Relaxed surfaces of Pd3NaH4 (Pbam)

Miller indices refer to the conventional cell with roughly a = 7.0 Å, b = 6.3 Å, c = 3.4 Å. A slab's termination, or an adsorbate's site, needn't be the most stable one. Unless it was free, the lattice is the bulk crystal's, which may come from another functional.

A (021) slab (40 H, 10 Na and 30 Pd atoms), relaxed in r2SCAN:
80
Lattice="7.2621 0 0 0 9.227 0 0 0 25.4901" pbc="T T F"
H 5.801 0.529 7.281
H 5.092 5.143 7.281
Na 7.257 4.468 7.521
Na 3.636 9.081 7.521
H 3.757 2.558 7.911
H 7.136 7.172 7.911
H 0.112 1.61 8.041
H 3.519 6.224 8.041
Pd 3.709 4.417 8.139
Pd 7.185 9.03 8.139
Pd 5.528 2.059 8.159
Pd 5.365 6.673 8.159
Pd 1.77 2.229 8.35
Pd 1.861 6.843 8.35
H 2.053 3.941 8.62
H 1.578 8.554 8.62
H 5.794 3.122 9.517
H 5.099 7.735 9.517
H 7.163 0.45 10.24
H 3.73 5.064 10.24
Pd 1.825 0.04 10.334
Pd 1.806 4.654 10.334
Pd 5.389 0.025 10.43
Na 3.691 2.339 10.418
Pd 5.504 4.639 10.43
Na 7.203 6.952 10.418
Pd 7.254 2.335 10.505
Pd 3.639 6.949 10.505
H 0.082 4.271 10.664
H 3.549 8.885 10.664
H 1.545 1.579 11.205
H 2.086 6.192 11.205
H 5.136 0.93 11.924
H 5.757 5.543 11.924
H 7.197 2.847 12.466
H 3.696 7.46 12.466
Na 0 0.196 12.745
Pd 3.631 0.196 12.745
Pd 1.817 2.511 12.718
Pd 0 4.809 12.745
Na 3.631 4.809 12.745
Pd 1.814 7.125 12.718
Pd 5.448 2.494 12.773
Pd 5.445 7.107 12.773
H 3.566 2.158 13.024
H 0.065 6.772 13.024
H 1.505 4.075 13.567
H 2.126 8.689 13.567
H 5.176 3.426 14.285
H 5.717 8.039 14.285
H 3.713 0.734 14.826
H 7.18 5.347 14.826
Pd 3.623 2.67 14.985
Pd 0.008 7.283 14.985
Pd 1.873 0.366 15.06
Na 0.06 2.666 15.072
Pd 1.758 4.98 15.06
Na 3.572 7.28 15.072
Pd 5.437 0.351 15.156
Pd 5.456 4.964 15.156
H 3.532 4.554 15.25
H 0.099 9.168 15.25
H 2.163 1.883 15.973
H 1.468 6.497 15.973
H 5.684 1.064 16.87
H 5.209 5.678 16.87
Pd 5.401 2.776 17.14
Pd 5.492 7.389 17.14
Pd 1.897 2.945 17.331
Pd 1.734 7.559 17.331
Pd 0.077 0.588 17.351
H 3.743 3.394 17.449
Pd 3.554 5.201 17.351
H 7.15 8.008 17.449
H 0.126 2.446 17.579
H 3.505 7.06 17.579
Na 3.626 0.537 17.97
Na 0.005 5.151 17.97
H 2.17 4.476 18.209
H 1.461 9.089 18.209

A (100) slab (32 H, 8 Na and 24 Pd atoms), relaxed in r2SCAN:
64
Lattice="6.6613 0 0 0 6.3846 0 0 0 29.3732" pbc="T T F"
H 3.335 4.966 7.064
H 0.004 3.958 7.637
Pd 1.809 4.333 7.647
Pd 4.861 4.333 7.646
Na 0.004 0.163 8.628
Na 3.335 0.159 8.843
H 1.501 4.64 9.285
H 5.169 4.639 9.285
H 1.659 2.223 9.393
H 5.01 2.223 9.393
Pd 0.004 3.194 9.368
Pd 3.336 3.057 9.589
H 3.335 4.588 10.716
H 3.335 1.715 10.831
H 0.005 2.286 10.844
Pd 1.571 1.468 11.048
Pd 5.099 1.467 11.048
Pd 1.653 4.996 11.012
Pd 5.017 4.996 11.012
H 0.004 5.641 11.279
Na 3.335 3.183 12.703
H 1.726 1.126 12.839
H 4.948 1.124 12.84
Na 0.005 3.274 12.842
Pd 3.335 0.02 12.853
H 1.846 5.228 12.919
H 4.818 5.226 12.919
Pd 0.005 0.043 12.963
H 0.005 1.24 14.423
H 3.336 0.944 14.456
Pd 1.723 4.804 14.641
Pd 4.947 4.803 14.641
Pd 1.723 1.612 14.682
Pd 4.948 1.612 14.682
H 3.335 4.131 14.861
H 0.005 4.432 14.899
H 1.845 2.035 16.405
H 4.821 2.034 16.405
Pd 0.005 3.236 16.36
Na 0.005 0.081 16.48
Pd 3.335 3.211 16.469
H 1.725 4.319 16.483
H 4.948 4.317 16.483
Na 3.335 6.377 16.618
H 0.004 2.452 18.047
Pd 1.653 1.804 18.312
Pd 5.017 1.804 18.311
Pd 1.572 4.66 18.274
Pd 5.099 4.659 18.274
H 3.336 4.908 18.492
H 0.005 5.477 18.479
H 3.335 1.395 18.605
Pd 3.336 6.249 19.733
H 1.661 5.415 19.93
H 5.01 5.414 19.93
H 1.503 1.452 20.038
H 5.167 1.45 20.038
Pd 0.004 6.383 19.957
Na 3.335 3.351 20.479
Na 0.005 3.355 20.696
H 0.004 0.763 21.687
Pd 1.809 1.14 21.675
Pd 4.862 1.14 21.676
H 3.335 1.773 22.256
